Relaxed structures from a DFT study of these cases:
- the Mn-Mn pair (Mn on Co's site) in Co (Fm-3m); 108-site supercell
- Mn on Co's site in Co (Fm-3m); 108-site supercell

They can include metastable forms, forms that only their symmetry keeps from distorting, and reference structures, such as a clean host or a free molecule. Many lattices were held, and may come from another functional. Learned potentials proposed many of the starting structures, and made any amorphous part.

A supercell with Mn in place of Co (107 Co and 1 Mn atoms, net moment 193.8 μB), relaxed in r2SCAN:
108
Lattice="0 -10.5386 0 -10.5386 0 0 0 0 -10.5386" pbc="T T T"
Co -5.269 -8.782 -10.536
Co 0 -3.513 -10.536
Co -5.269 -10.536 -8.782
Co -7.041 -8.782 -8.782
Co -3.498 -8.782 -8.782
Mn 0 -8.782 -8.782
Co -8.753 -6.996 -8.782
Co -5.269 -7.028 -8.782
Co -1.786 -6.996 -8.782
Co -7.022 -5.266 -8.782
Co -3.516 -5.266 -8.782
Co 0 -5.284 -8.782
Co -8.785 -3.513 -8.782
Co -5.269 -3.513 -8.782
Co -1.754 -3.513 -8.782
Co -7.022 -1.76 -8.782
Co -3.516 -1.76 -8.782
Co 0 -1.741 -8.782
Co -8.753 -0.029 -8.782
Co -1.786 -0.029 -8.782
Co -8.753 -8.782 -6.996
Co -5.269 -8.782 -7.028
Co -1.786 -8.782 -6.996
Co -7.023 -7.021 -7.021
Co -3.516 -7.021 -7.021
Co 0 -6.996 -6.996
Co -8.777 -5.267 -7.021
Co -5.269 -5.265 -7.024
Co -1.762 -5.267 -7.021
Co -7.022 -3.513 -7.024
Co -3.517 -3.513 -7.024
Co 0 -3.513 -7.028
Co -8.777 -1.759 -7.021
Co -5.269 -1.76 -7.024
Co -1.762 -1.759 -7.021
Co -7.023 -0.005 -7.021
Co -3.516 -0.005 -7.021
Co 0 -0.029 -6.996
Co -7.022 -8.782 -5.266
Co -3.516 -8.782 -5.266
Co 0 -8.782 -5.284
Co -8.777 -7.021 -5.267
Co -5.269 -7.024 -5.265
Co -1.762 -7.021 -5.267
Co -7.024 -5.267 -5.267
Co -3.515 -5.267 -5.267
Co 0 -5.266 -5.266
Co -8.781 -3.513 -5.265
Co -5.269 -3.513 -5.268
Co -1.758 -3.513 -5.265
Co -7.024 -1.758 -5.267
Co -3.515 -1.758 -5.267
Co 0 -1.76 -5.266
Co -8.777 -0.005 -5.267
Co -5.269 -0.002 -5.265
Co -1.762 -0.005 -5.267
Co 0 -10.536 -3.513
Co -8.785 -8.782 -3.513
Co -5.269 -8.782 -3.513
Co -1.754 -8.782 -3.513
Co -7.022 -7.024 -3.513
Co -3.517 -7.024 -3.513
Co 0 -7.028 -3.513
Co -8.781 -5.265 -3.513
Co -5.269 -5.268 -3.513
Co -1.758 -5.265 -3.513
Co -7.024 -3.513 -3.513
Co -3.514 -3.513 -3.513
Co 0 -3.513 -3.513
Co -8.781 -1.76 -3.513
Co -5.269 -1.758 -3.513
Co -1.758 -1.76 -3.513
Co -7.022 -0.002 -3.513
Co -3.517 -0.002 -3.513
Co -7.022 -8.782 -1.76
Co -3.516 -8.782 -1.76
Co -8.777 -7.021 -1.759
Co -5.269 -7.024 -1.76
Co -1.762 -7.021 -1.759
Co -7.024 -5.267 -1.758
Co -3.515 -5.267 -1.758
Co 0 -5.266 -1.76
Co -8.781 -3.513 -1.76
Co -5.269 -3.513 -1.758
Co -1.758 -3.513 -1.76
Co -7.024 -1.758 -1.758
Co -3.515 -1.758 -1.758
Co 0 -1.76 -1.76
Co -8.777 -0.005 -1.759
Co -5.269 -0.002 -1.76
Co -1.762 -0.005 -1.759
Co 0 -8.782 -1.741
Co -8.753 -8.782 -0.029
Co -1.786 -8.782 -0.029
Co -7.023 -7.021 -0.005
Co -3.516 -7.021 -0.005
Co 0 -6.996 -0.029
Co -8.777 -5.267 -0.005
Co -5.269 -5.265 -0.002
Co -1.762 -5.267 -0.005
Co -7.022 -3.513 -0.002
Co -3.517 -3.513 -0.002
Co -8.777 -1.759 -0.005
Co -5.269 -1.76 -0.002
Co -1.762 -1.759 -0.005
Co -7.023 -0.005 -0.005
Co -3.516 -0.005 -0.005
Co 0 -0.029 -0.029

A supercell with Mn in place of Co (107 Co and 1 Mn atoms, net moment 186.7 μB), relaxed in r2SCAN:
108
Lattice="0 -10.5386 0 -10.5386 0 0 0 0 -10.5386" pbc="T T T"
Co -5.269 -8.782 -10.536
Co 0 -3.513 -10.536
Co -5.269 -10.536 -8.782
Co -7.037 -8.782 -8.782
Co -3.501 -8.782 -8.782
Mn 0 -8.782 -8.782
Co -8.753 -6.997 -8.782
Co -5.269 -7.029 -8.782
Co -1.785 -6.997 -8.782
Co -7.02 -5.264 -8.782
Co -3.518 -5.264 -8.782
Co 0 -5.281 -8.782
Co -8.785 -3.513 -8.782
Co -5.269 -3.513 -8.782
Co -1.753 -3.513 -8.782
Co -7.02 -1.762 -8.782
Co -3.518 -1.762 -8.782
Co 0 -1.745 -8.782
Co -8.753 -0.029 -8.782
Co -1.785 -0.029 -8.782
Co -8.753 -8.782 -6.997
Co -5.269 -8.782 -7.029
Co -1.785 -8.782 -6.997
Co -7.021 -7.021 -7.021
Co -3.517 -7.021 -7.021
Co 0 -6.997 -6.997
Co -8.778 -5.265 -7.021
Co -5.269 -5.267 -7.025
Co -1.761 -5.265 -7.021
Co -7.024 -3.513 -7.025
Co -3.515 -3.513 -7.025
Co 0 -3.513 -7.029
Co -8.778 -1.761 -7.021
Co -5.269 -1.758 -7.025
Co -1.761 -1.761 -7.021
Co -7.021 -0.004 -7.021
Co -3.517 -0.004 -7.021
Co 0 -0.029 -6.997
Co -7.02 -8.782 -5.264
Co -3.518 -8.782 -5.264
Co 0 -8.782 -5.281
Co -8.778 -7.021 -5.265
Co -5.269 -7.025 -5.267
Co -1.761 -7.021 -5.265
Co -7.023 -5.267 -5.267
Co -3.515 -5.267 -5.267
Co 0 -5.264 -5.264
Co -8.781 -3.513 -5.267
Co -5.269 -3.513 -5.268
Co -1.757 -3.513 -5.267
Co -7.023 -1.759 -5.267
Co -3.515 -1.759 -5.267
Co 0 -1.762 -5.264
Co -8.778 -0.004 -5.265
Co -5.269 -0.001 -5.267
Co -1.761 -0.004 -5.265
Co 0 -10.536 -3.513
Co -8.785 -8.782 -3.513
Co -5.269 -8.782 -3.513
Co -1.753 -8.782 -3.513
Co -7.024 -7.025 -3.513
Co -3.515 -7.025 -3.513
Co 0 -7.029 -3.513
Co -8.781 -5.267 -3.513
Co -5.269 -5.268 -3.513
Co -1.757 -5.267 -3.513
Co -7.024 -3.513 -3.513
Co -3.514 -3.513 -3.513
Co 0 -3.513 -3.513
Co -8.781 -1.758 -3.513
Co -5.269 -1.758 -3.513
Co -1.757 -1.758 -3.513
Co -7.024 -0.001 -3.513
Co -3.515 -0.001 -3.513
Co -7.02 -8.782 -1.762
Co -3.518 -8.782 -1.762
Co -8.778 -7.021 -1.761
Co -5.269 -7.025 -1.758
Co -1.761 -7.021 -1.761
Co -7.023 -5.267 -1.759
Co -3.515 -5.267 -1.759
Co 0 -5.264 -1.762
Co -8.781 -3.513 -1.758
Co -5.269 -3.513 -1.758
Co -1.757 -3.513 -1.758
Co -7.023 -1.759 -1.759
Co -3.515 -1.759 -1.759
Co 0 -1.762 -1.762
Co -8.778 -0.004 -1.761
Co -5.269 -0.001 -1.758
Co -1.761 -0.004 -1.761
Co 0 -8.782 -1.745
Co -8.753 -8.782 -0.029
Co -1.785 -8.782 -0.029
Co -7.021 -7.021 -0.004
Co -3.517 -7.021 -0.004
Co 0 -6.997 -0.029
Co -8.778 -5.265 -0.004
Co -5.269 -5.267 -0.001
Co -1.761 -5.265 -0.004
Co -7.024 -3.513 -0.001
Co -3.515 -3.513 -0.001
Co -8.778 -1.761 -0.004
Co -5.269 -1.758 -0.001
Co -1.761 -1.761 -0.004
Co -7.021 -0.004 -0.004
Co -3.517 -0.004 -0.004
Co 0 -0.029 -0.029

A supercell with Mn in place of Co and Mn in place of Co (106 Co and 2 Mn atoms, net moment 195.4 μB), relaxed in r2SCAN:
108
Lattice="0 -10.5386 0 -10.5386 0 0 0 0 -10.5386" pbc="T T T"
Co -7.04 -8.783 -8.782
Co -3.534 -8.753 -8.782
Mn -10.499 -8.743 -8.782
Co -8.739 -6.983 -8.782
Co -5.272 -7.023 -8.782
Co -1.786 -7.004 -8.782
Co -7.018 -5.262 -8.782
Co -3.515 -5.267 -8.782
Co -0.001 -5.284 -8.782
Co -8.78 -3.515 -8.782
Co -5.277 -3.52 -8.782
Co -1.756 -3.498 -8.782
Co -10.509 -1.778 -8.782
Co -7.023 -1.759 -8.782
Co -3.556 -1.8 -8.782
Co -8.761 -0.029 -8.782
Co -5.255 0.001 -8.782
Mn -1.796 -0.039 -8.782
Co -8.744 -8.776 -6.991
Co -5.273 -8.777 -7.022
Co -1.781 -8.758 -6.984
Co -10.532 -6.988 -6.991
Co -7.021 -7.015 -7.018
Co -3.521 -7.017 -7.016
Co -8.772 -5.265 -7.018
Co -5.273 -5.266 -7.02
Co -1.762 -5.266 -7.022
Co -10.533 -3.516 -7.022
Co -7.022 -3.516 -7.02
Co -3.523 -3.517 -7.018
Co -8.774 -1.765 -7.016
Co -5.274 -1.767 -7.018
Co -1.763 -1.794 -6.991
Co -10.514 -0.025 -6.984
Co -7.022 -0.005 -7.022
Co -3.551 -0.006 -6.991
Co -10.535 -8.778 -5.285
Co -7.022 -8.781 -5.261
Co -3.519 -8.778 -5.265
Co -8.774 -7.018 -5.264
Co -5.27 -7.023 -5.263
Co -1.76 -7.019 -5.265
Co -10.537 -5.266 -5.261
Co -7.024 -5.267 -5.265
Co -3.515 -5.269 -5.263
Co -8.78 -3.514 -5.263
Co -5.271 -3.515 -5.265
Co -1.758 -3.516 -5.261
Co -10.535 -1.763 -5.265
Co -7.025 -1.759 -5.263
Co -3.521 -1.764 -5.264
Co -8.776 -0.004 -5.265
Co -5.273 -0.001 -5.261
Co -1.76 -0.004 -5.285
Co -0.004 -10.535 -3.513
Co -8.783 -8.781 -3.513
Co -5.271 -8.781 -3.513
Co -1.753 -8.786 -3.513
Co -10.537 -7.027 -3.513
Co -7.022 -7.023 -3.513
Co -3.516 -7.022 -3.513
Co -8.78 -5.265 -3.513
Co -5.27 -5.269 -3.513
Co -1.757 -5.268 -3.513
Co -7.025 -3.514 -3.513
Co -3.515 -3.517 -3.513
Co 0.001 -3.514 -3.513
Co -8.779 -1.76 -3.513
Co -5.273 -1.759 -3.513
Co -1.758 -1.756 -3.513
Co -7.024 -0.001 -3.513
Co -3.512 -0.001 -3.513
Co -7.022 -8.781 -1.765
Co -3.519 -8.778 -1.761
Co -8.774 -7.018 -1.761
Co -5.27 -7.023 -1.763
Co -1.76 -7.019 -1.761
Co -10.537 -5.266 -1.765
Co -7.024 -5.267 -1.761
Co -3.515 -5.269 -1.763
Co -8.78 -3.514 -1.763
Co -5.271 -3.515 -1.761
Co -1.758 -3.516 -1.765
Co -10.535 -1.763 -1.761
Co -7.025 -1.759 -1.763
Co -3.521 -1.764 -1.761
Co -8.776 -0.004 -1.761
Co -5.273 -0.001 -1.765
Co -10.535 -8.778 -1.741
Co -1.76 -0.004 -1.741
Co -8.744 -8.776 -0.035
Co -5.273 -8.777 -0.003
Co -1.781 -8.758 -0.041
Co -10.532 -6.988 -0.035
Co -7.021 -7.015 -0.007
Co -3.521 -7.017 -0.01
Co -8.772 -5.265 -0.007
Co -5.273 -5.266 -0.006
Co -1.762 -5.266 -0.003
Co -10.533 -3.516 -0.003
Co -7.022 -3.516 -0.006
Co -3.523 -3.517 -0.007
Co -8.774 -1.765 -0.01
Co -5.274 -1.767 -0.007
Co -1.763 -1.794 -0.035
Co -10.514 -0.025 -0.041
Co -7.022 -0.005 -0.003
Co -3.551 -0.006 -0.035

A supercell with Mn in place of Co and Mn in place of Co (106 Co and 2 Mn atoms, net moment 195.4 μB), relaxed in r2SCAN:
108
Lattice="0 -10.5386 0 -10.5386 0 0 0 0 -10.5386" pbc="T T T"
Co -7.037 -8.779 -8.782
Co -3.502 -8.779 -8.782
Mn 0 -8.779 -8.782
Co -8.753 -6.995 -8.782
Co -5.269 -7.028 -8.782
Co -1.785 -6.995 -8.782
Co -7.016 -5.269 -8.782
Co -3.522 -5.269 -8.782
Co 0 -5.269 -8.782
Co -8.753 -3.543 -8.782
Co -5.269 -3.511 -8.782
Co -1.785 -3.543 -8.782
Co -7.037 -1.759 -8.782
Co -3.502 -1.759 -8.782
Mn 0 -1.759 -8.782
Co -8.726 0 -8.782
Co -5.269 0 -8.782
Co -1.812 0 -8.782
Co -8.749 -8.78 -6.993
Co -5.269 -8.778 -7.027
Co -1.789 -8.78 -6.993
Co -7.019 -7.021 -7.019
Co -3.519 -7.021 -7.019
Co 0 -6.995 -6.997
Co -8.772 -5.269 -7.015
Co -5.269 -5.269 -7.022
Co -1.767 -5.269 -7.015
Co -7.019 -3.517 -7.019
Co -3.519 -3.517 -7.019
Co 0 -3.543 -6.997
Co -8.749 -1.758 -6.993
Co -5.269 -1.76 -7.027
Co -1.789 -1.758 -6.993
Co -7.019 0 -7.015
Co -3.52 0 -7.015
Co 0 0 -6.97
Co -7.021 -8.78 -5.264
Co -3.518 -8.78 -5.264
Co 0 -8.779 -5.281
Co -8.776 -7.021 -5.263
Co -5.269 -7.024 -5.264
Co -1.763 -7.021 -5.263
Co -7.022 -5.269 -5.266
Co -3.517 -5.269 -5.266
Co 0 -5.269 -5.26
Co -8.776 -3.517 -5.263
Co -5.269 -3.514 -5.264
Co -1.763 -3.517 -5.263
Co -7.021 -1.758 -5.264
Co -3.518 -1.758 -5.264
Co 0 -1.759 -5.281
Co -8.771 0 -5.262
Co -5.269 0 -5.262
Co -1.767 0 -5.262
Co -8.783 -8.778 -3.513
Co -5.269 -8.781 -3.513
Co -1.755 -8.778 -3.513
Co -7.02 -7.024 -3.513
Co -3.518 -7.024 -3.513
Co 0 -7.028 -3.513
Co -8.778 -5.269 -3.513
Co -5.269 -5.269 -3.513
Co -1.761 -5.269 -3.513
Co -7.02 -3.514 -3.513
Co -3.518 -3.514 -3.513
Co 0 -3.511 -3.513
Co -8.783 -1.76 -3.513
Co -5.269 -1.758 -3.513
Co -1.755 -1.76 -3.513
Co -7.018 0 -3.513
Co -3.52 0 -3.513
Co 0 0 -3.513
Co -7.021 -8.78 -1.762
Co -3.518 -8.78 -1.762
Co -8.776 -7.021 -1.763
Co -5.269 -7.024 -1.762
Co -1.763 -7.021 -1.763
Co -7.022 -5.269 -1.76
Co -3.517 -5.269 -1.76
Co 0 -5.269 -1.766
Co -8.776 -3.517 -1.763
Co -5.269 -3.514 -1.762
Co -1.763 -3.517 -1.763
Co -7.021 -1.758 -1.762
Co -3.518 -1.758 -1.762
Co -8.771 0 -1.763
Co -5.269 0 -1.764
Co -1.767 0 -1.763
Co 0 -8.779 -1.745
Co 0 -1.759 -1.745
Co 0 0 -0.056
Co -8.749 -8.78 -0.033
Co -5.269 -8.778 0.001
Co -1.789 -8.78 -0.033
Co -7.019 -7.021 -0.006
Co -3.519 -7.021 -0.006
Co 0 -6.995 -0.029
Co -8.772 -5.269 -0.011
Co -5.269 -5.269 -0.004
Co -1.767 -5.269 -0.011
Co -7.019 -3.517 -0.006
Co -3.519 -3.517 -0.006
Co 0 -3.543 -0.029
Co -8.749 -1.758 -0.033
Co -5.269 -1.76 0.001
Co -1.789 -1.758 -0.033
Co -7.019 0 -0.011
Co -3.52 0 -0.011

A supercell with Mn in place of Co and Mn in place of Co (106 Co and 2 Mn atoms, net moment 195.3 μB), relaxed in r2SCAN:
108
Lattice="0 -10.5386 0 -10.5386 0 0 0 0 -10.5386" pbc="T T T"
Co -5.266 -8.775 -10.531
Co -7.015 -3.516 -10.535
Co -0.007 -3.516 -10.531
Co -8.778 -1.791 -10.514
Co -5.266 -1.767 -10.535
Co -6.991 -0.004 -10.514
Co -5.266 -10.537 -8.779
Co -7.031 -8.776 -8.778
Co -3.499 -8.781 -8.779
Mn -0.005 -8.777 -8.782
Co -8.75 -6.991 -8.781
Co -5.267 -7.025 -8.778
Co -1.788 -6.994 -8.782
Co -7.02 -5.265 -8.776
Co -3.517 -5.265 -8.779
Co -0.001 -5.283 -8.779
Co -8.784 -3.516 -8.779
Co -5.268 -3.514 -8.778
Co -1.757 -3.515 -8.778
Co -7.017 -1.765 -8.78
Co -3.517 -1.762 -8.776
Co -0.006 -1.751 -8.778
Co -8.754 -0.028 -8.803
Co -1.791 -0.032 -8.781
Co -8.754 -8.785 -6.999
Co -5.266 -8.781 -7.028
Co -1.788 -8.782 -7.001
Co -7.023 -7.017 -7.02
Co -3.515 -7.021 -7.021
Co 0 -6.994 -7.001
Co -8.778 -5.266 -7.021
Co -5.268 -5.266 -7.022
Co -1.761 -5.267 -7.021
Co -7.021 -3.515 -7.022
Co -3.517 -3.514 -7.022
Co -0.002 -3.516 -7.028
Co -8.777 -1.756 -7.022
Co -5.267 -1.761 -7.022
Co -1.765 -1.76 -7.02
Co -10.536 -0.029 -6.999
Co -7.026 -0.005 -7.022
Co -3.516 -0.004 -7.021
Co -7.019 -8.779 -5.269
Co -3.515 -8.781 -5.27
Co -0.004 -8.778 -5.288
Co -8.779 -7.019 -5.27
Co -5.268 -7.023 -5.268
Co -1.761 -7.021 -5.27
Co -7.023 -5.268 -5.271
Co -3.514 -5.268 -5.27
Co -0.001 -5.267 -5.27
Co -8.781 -3.515 -5.269
Co -5.268 -3.514 -5.269
Co -1.759 -3.514 -5.268
Co -7.021 -1.761 -5.268
Co -3.514 -1.759 -5.271
Co -0.004 -1.763 -5.269
Co -8.778 -0.004 -5.251
Co -5.267 -0.001 -5.269
Co -1.763 -0.004 -5.27
Co -0.029 -10.536 -3.54
Co -8.785 -8.754 -3.54
Co -5.266 -8.778 -3.518
Co -1.756 -8.777 -3.516
Co -7.017 -7.023 -3.519
Co -3.515 -7.021 -3.516
Co -0.005 -7.026 -3.516
Co -8.781 -5.266 -3.511
Co -5.266 -5.268 -3.517
Co -1.761 -5.267 -3.516
Co -7.021 -3.515 -3.518
Co -3.514 -3.517 -3.517
Co -0.004 -3.516 -3.518
Co -8.782 -1.788 -3.538
Co -5.267 -1.761 -3.518
Co -1.76 -1.765 -3.519
Co -6.994 0 -3.538
Co -3.516 -0.002 -3.511
Co -6.991 -8.75 -1.758
Co -3.516 -8.784 -1.76
Co -8.776 -7.031 -1.76
Co -5.265 -7.02 -1.762
Co -1.765 -7.017 -1.758
Co -10.537 -5.266 -1.76
Co -7.025 -5.267 -1.76
Co -3.514 -5.268 -1.761
Co -8.781 -3.499 -1.76
Co -5.265 -3.517 -1.76
Co -1.762 -3.517 -1.762
Co -6.994 -1.788 -1.756
Co -3.515 -1.757 -1.76
Co -0.032 -1.791 -1.758
Mn -8.777 -0.005 -1.756
Co -5.283 -0.001 -1.76
Co -1.751 -0.006 -1.76
Co -0.028 -8.754 -1.736
Co -1.791 -8.778 -0.025
Co -8.745 -8.745 0
Co -7.011 -7.011 0
Co -3.516 -7.015 -0.003
Co -0.004 -6.991 -0.025
Co -8.775 -5.266 -0.008
Co -5.264 -5.264 0
Co -1.767 -5.266 -0.003
Co -3.518 -3.518 0
Co -1.771 -1.771 0
Co -3.516 -0.007 -0.008
Co -0.037 -0.037 0

A supercell with Mn in place of Co and Mn in place of Co (106 Co and 2 Mn atoms, net moment 195.3 μB), relaxed in r2SCAN:
108
Lattice="0 -10.5386 0 -10.5386 0 0 0 0 -10.5386" pbc="T T T"
Co -5.269 -8.777 -10.536
Co -7.019 -3.518 -10.534
Co -3.519 -3.518 -10.534
Co 0 -3.541 -10.506
Co -8.745 -1.761 -10.514
Co -1.793 -1.761 -10.514
Co -5.269 -10.536 -8.777
Co -7.037 -8.78 -8.78
Co -3.502 -8.78 -8.78
Mn 0 -8.78 -8.78
Co -8.751 -6.998 -8.779
Co -5.269 -7.028 -8.781
Co -1.787 -6.998 -8.779
Co -7.021 -5.269 -8.78
Co -3.517 -5.269 -8.78
Co 0 -5.287 -8.779
Co -8.779 -3.518 -8.778
Co -5.269 -3.516 -8.777
Co -1.759 -3.518 -8.778
Co -7.018 -1.761 -8.778
Co -3.52 -1.761 -8.778
Co 0 -1.743 -8.796
Co -8.745 -0.025 -8.778
Co -1.793 -0.025 -8.778
Co -8.751 -8.779 -6.998
Co -5.269 -8.781 -7.028
Co -1.787 -8.779 -6.998
Co -7.021 -7.021 -7.021
Co -3.517 -7.021 -7.021
Co 0 -6.997 -6.997
Co -8.776 -5.271 -7.021
Co -5.269 -5.268 -7.024
Co -1.762 -5.271 -7.021
Co -7.019 -3.516 -7.023
Co -3.52 -3.516 -7.023
Co 0 -3.511 -7.028
Co -8.779 -1.76 -7.02
Co -5.269 -1.762 -7.022
Co -1.759 -1.76 -7.02
Co -7.019 -0.004 -7.02
Co -3.519 -0.004 -7.02
Co 0 -0.032 -6.998
Co -7.021 -8.78 -5.269
Co -3.517 -8.78 -5.269
Co 0 -8.779 -5.287
Co -8.776 -7.021 -5.271
Co -5.269 -7.024 -5.268
Co -1.762 -7.021 -5.271
Co -7.023 -5.269 -5.269
Co -3.516 -5.269 -5.269
Co 0 -5.269 -5.269
Co -8.776 -3.518 -5.268
Co -5.269 -3.515 -5.271
Co -1.762 -3.518 -5.268
Co -7.021 -1.758 -5.27
Co -3.517 -1.758 -5.27
Co 0 -1.76 -5.252
Co -8.772 0 -5.269
Co -5.269 0 -5.269
Co -1.766 0 -5.269
Co -7.019 -10.534 -3.518
Co -3.519 -10.534 -3.518
Co 0 -10.506 -3.541
Co -8.779 -8.778 -3.518
Co -5.269 -8.777 -3.516
Co -1.759 -8.778 -3.518
Co -7.019 -7.023 -3.516
Co -3.52 -7.023 -3.516
Co 0 -7.028 -3.511
Co -8.776 -5.268 -3.518
Co -5.269 -5.271 -3.515
Co -1.762 -5.268 -3.518
Co -7.021 -3.517 -3.517
Co -3.517 -3.517 -3.517
Co 0 -3.542 -3.542
Co -8.751 -1.759 -3.541
Co -5.269 -1.757 -3.51
Co -1.787 -1.759 -3.541
Co -8.745 -10.514 -1.761
Co -1.793 -10.514 -1.761
Co -7.018 -8.778 -1.761
Co -3.52 -8.778 -1.761
Co -8.779 -7.02 -1.76
Co -5.269 -7.022 -1.762
Co -1.759 -7.02 -1.76
Co -7.021 -5.27 -1.758
Co -3.517 -5.27 -1.758
Co 0 -5.252 -1.76
Co -8.751 -3.541 -1.759
Co -5.269 -3.51 -1.757
Co -1.787 -3.541 -1.759
Co -7.037 -1.758 -1.758
Co -3.502 -1.758 -1.758
Mn 0 -1.759 -1.759
Co -5.269 -0.003 -1.761
Co 0 -8.796 -1.743
Co -8.745 -8.778 -0.025
Co -1.793 -8.778 -0.025
Co -7.019 -7.02 -0.004
Co -3.519 -7.02 -0.004
Co 0 -6.998 -0.032
Co -8.772 -5.269 0
Co -5.269 -5.269 0
Co -1.766 -5.269 0
Co -5.269 -1.761 -0.003
Co -7.017 0 0
Co -3.521 0 0
Co 0 0 0
